Relaxed surfaces of MnRhSi (Pnma)

Miller indices refer to the conventional cell with roughly a = 6.2 Å, b = 3.8 Å, c = 7.1 Å. A slab's termination, or an adsorbate's site, needn't be the most stable one. Unless it was free, the lattice is the bulk crystal's, which may come from another functional.

A (101) slab (12 Mn, 12 Rh and 12 Si atoms, net moment 47.5 μB), relaxed in r2SCAN:
36
Lattice="3.817 0 0 0 9.4141 0 0 0 26.8748" pbc="T T F"
Si 0.954 7.244 7.179
Mn 2.863 9.019 7.305
Mn 0.954 4.608 7.568
Rh 2.863 2.411 7.804
Si 0.954 1.188 8.18
Rh 2.863 6.498 8.322
Si 2.863 4.295 9.252
Rh 0.954 8.449 9.276
Rh 0.954 3.014 9.842
Mn 2.863 0.92 10.117
Mn 0.954 5.819 10.401
Si 2.863 7.679 10.416
Si 0.954 1.76 11.821
Mn 2.863 3.615 11.82
Mn 0.954 8.528 12.099
Rh 2.863 6.399 12.386
Rh 2.863 0.987 12.978
Si 0.954 5.112 12.953
Rh 0.954 2.958 13.897
Si 2.863 8.247 13.922
Rh 0.954 6.96 14.489
Mn 2.863 4.831 14.776
Mn 0.954 0.33 15.055
Si 2.863 2.185 15.054
Si 0.954 5.68 16.459
Mn 2.863 7.54 16.474
Mn 0.954 3.025 16.758
Rh 2.863 0.931 17.033
Rh 2.863 4.91 17.599
Si 0.954 9.064 17.623
Rh 0.954 6.861 18.552
Si 2.863 2.756 18.695
Rh 0.954 1.534 19.071
Mn 2.863 8.751 19.307
Mn 0.954 4.34 19.57
Si 2.863 6.114 19.696

A (210) slab (20 Mn, 20 Rh and 20 Si atoms, net moment 79.6 μB), relaxed in r2SCAN:
60
Lattice="7.1756 0 0 0 9.7681 0 0 0 25.2811" pbc="T T F"
Si 2.694 2.175 7.182
Si 0.894 7.059 7.182
Mn 1.319 4.481 7.488
Mn 2.269 9.365 7.488
Rh 0.5 1.739 7.781
Rh 3.088 6.623 7.781
Rh 4.006 3.884 8.079
Rh 6.757 8.768 8.079
Mn 4.877 1.232 8.336
Mn 5.886 6.116 8.336
Si 6.283 3.496 8.491
Si 4.481 8.38 8.491
Si 0.858 0.283 9.552
Si 2.73 5.167 9.552
Mn 2.282 2.516 9.783
Mn 1.305 7.4 9.783
Rh 0.467 4.729 10.1
Rh 3.121 9.613 10.1
Rh 6.69 2.031 10.417
Rh 4.073 6.915 10.417
Mn 4.917 4.212 10.697
Mn 5.847 9.096 10.697
Si 4.462 1.576 10.982
Si 6.301 6.46 10.982
Si 0.873 3.262 11.933
Si 2.715 8.146 11.933
Mn 1.294 0.64 12.165
Mn 2.294 5.524 12.165
Rh 3.136 2.861 12.452
Rh 0.451 7.745 12.452
Rh 4.039 0.123 12.83
Rh 6.724 5.007 12.83
Mn 5.882 2.343 13.116
Mn 4.882 7.227 13.116
Si 4.461 4.605 13.348
Si 6.303 9.489 13.348
Si 2.713 1.407 14.299
Si 0.875 6.291 14.299
Mn 1.329 3.655 14.584
Mn 2.259 8.539 14.584
Rh 0.485 0.952 14.864
Rh 3.102 5.836 14.864
Rh 4.055 3.138 15.181
Rh 6.709 8.022 15.181
Mn 4.893 0.467 15.498
Mn 5.87 5.351 15.498
Si 6.318 2.7 15.729
Si 4.446 7.584 15.729
Si 2.695 4.371 16.79
Si 0.893 9.255 16.79
Mn 2.298 1.752 16.945
Mn 1.289 6.636 16.945
Rh 0.419 3.983 17.202
Rh 3.169 8.867 17.202
Rh 6.676 1.244 17.5
Rh 4.088 6.128 17.5
Mn 4.906 3.387 17.793
Mn 5.857 8.271 17.793
Si 4.481 0.808 18.1
Si 6.282 5.692 18.1

A (100) slab (8 Mn, 8 Rh and 8 Si atoms, net moment 33.2 μB), relaxed in r2SCAN:
24
Lattice="3.817 0 0 0 7.1756 0 0 0 26.1986" pbc="T T F"
Mn 0.954 5.944 7.385
Rh 0.954 3.244 8.077
Si 2.863 4.516 8.176
Si 0.954 0.963 8.686
Rh 2.863 6.751 9.052
Mn 2.863 2.31 9.868
Mn 0.954 4.871 10.207
Rh 0.954 0.446 11.037
Si 2.863 6.284 11.4
Si 0.954 2.69 11.736
Rh 2.863 4.036 12.107
Mn 2.863 1.294 12.944
Mn 0.954 5.882 13.255
Rh 0.954 3.14 14.091
Si 2.863 4.486 14.463
Si 0.954 0.891 14.798
Rh 2.863 6.729 15.161
Mn 2.863 2.305 15.992
Mn 0.954 4.865 16.33
Rh 0.954 0.425 17.146
Si 2.863 6.213 17.513
Si 0.954 2.66 18.023
Rh 2.863 3.932 18.122
Mn 2.863 1.232 18.814

A (112) slab (20 Mn, 20 Rh and 20 Si atoms, net moment 79.7 μB), relaxed in r2SCAN:
60
Lattice="7.1907 0 0 -3.1384 9.6616 0 0 0 25.3111" pbc="T T F"
Si 2.416 2.288 7.34
Si -0.283 4.799 7.323
Rh 1.121 6.703 7.301
Mn 4.44 4.007 7.624
Mn 3.089 8.757 7.695
Rh 1.615 0.169 7.814
Rh 4.377 1.205 7.968
Mn -0.243 2.214 8.007
Mn -1.541 6.863 8.243
Si 3.165 6.159 8.264
Si 0.461 8.659 8.258
Rh 1.765 4.206 8.436
Rh -0.863 4.498 9.628
Si 0.329 0.128 9.71
Si 4.987 2.55 9.742
Mn 2.4 1.801 9.937
Mn 1.113 6.549 9.985
Rh 3.722 7.555 10.159
Rh -0.781 8.615 10.324
Mn 1.808 9.634 10.434
Mn 3.68 4.717 10.561
Si 1.152 3.971 10.744
Si -1.473 6.408 10.829
Rh -0.211 2.035 10.962
Rh 4.284 2.316 11.976
Si 2.937 0.372 12.112
Si 2.371 7.598 12.095
Mn -2.775 9.287 12.315
Mn -0.917 4.345 12.466
Rh 1.707 5.38 12.548
Rh 4.371 6.448 12.763
Mn -0.195 7.483 12.845
Mn 1.663 2.541 12.996
Si 6.28 1.794 13.199
Si 3.707 4.23 13.216
Rh 1.795 9.511 13.335
Rh 2.237 0.131 14.349
Si 0.361 5.42 14.482
Si -2.264 7.857 14.567
Mn 2.398 7.11 14.75
Mn 4.271 2.194 14.877
Rh -0.332 3.213 14.987
Rh 2.357 4.272 15.152
Mn 4.966 5.279 15.326
Mn 6.817 0.365 15.374
Si 1.697 2.038 15.601
Si 1.092 9.278 15.569
Rh -0.249 7.329 15.683
Rh 4.314 7.621 16.875
Si 2.914 5.669 17.047
Si 5.618 3.169 17.053
Mn 0.429 4.964 17.068
Rh 4.84 0.961 17.343
Mn -0.869 9.614 17.304
Rh 0.411 1.997 17.497
Mn 2.989 3.071 17.616
Mn 1.638 7.821 17.687
Rh 4.957 5.125 18.01
Si -0.829 7.029 17.988
Si 3.662 9.539 17.971

A (201) slab (16 Mn, 16 Rh and 16 Si atoms, net moment 65.1 μB), relaxed in r2SCAN:
48
Lattice="3.817 0 0 0 15.5914 0 0 0 24.9201" pbc="T T F"
Si 0.954 2.022 7.347
Rh 2.863 3.317 7.309
Rh 0.954 15.257 7.641
Mn 0.954 5.503 7.687
Mn 0.954 12.407 7.99
Si 0.954 8.139 8.093
Si 2.863 14.102 8.223
Mn 2.863 9.793 8.689
Rh 2.863 7.05 8.943
Mn 2.863 1.174 8.986
Si 2.863 4.685 9.224
Rh 0.954 3.31 9.406
Rh 2.863 12.359 9.854
Si 0.954 10.904 10.062
Mn 0.954 14.488 10.234
Rh 0.954 8.564 10.465
Mn 0.954 5.759 10.779
Si 0.954 1.492 10.87
Si 2.863 7.502 11.318
Mn 2.863 3.258 11.474
Rh 2.863 0.4 11.705
Mn 2.863 10.147 11.741
Si 2.863 13.646 11.884
Rh 0.954 12.257 12.068
Rh 2.863 5.716 12.852
Si 0.954 4.327 13.036
Rh 0.954 1.981 13.215
Mn 0.954 7.827 13.179
Mn 0.954 14.715 13.446
Si 0.954 10.471 13.602
Si 2.863 0.89 14.05
Mn 2.863 12.214 14.141
Rh 2.863 9.409 14.455
Mn 2.863 3.486 14.686
Si 2.863 7.069 14.858
Rh 0.954 5.615 15.066
Rh 2.863 14.663 15.514
Si 0.954 13.288 15.696
Mn 0.954 1.207 15.934
Rh 0.954 10.923 15.977
Mn 0.954 8.18 16.231
Si 0.954 3.871 16.697
Si 2.863 9.834 16.827
Mn 2.863 5.567 16.93
Mn 2.863 12.47 17.233
Rh 2.863 2.717 17.279
Si 2.863 0.36 17.573
Rh 0.954 14.656 17.611
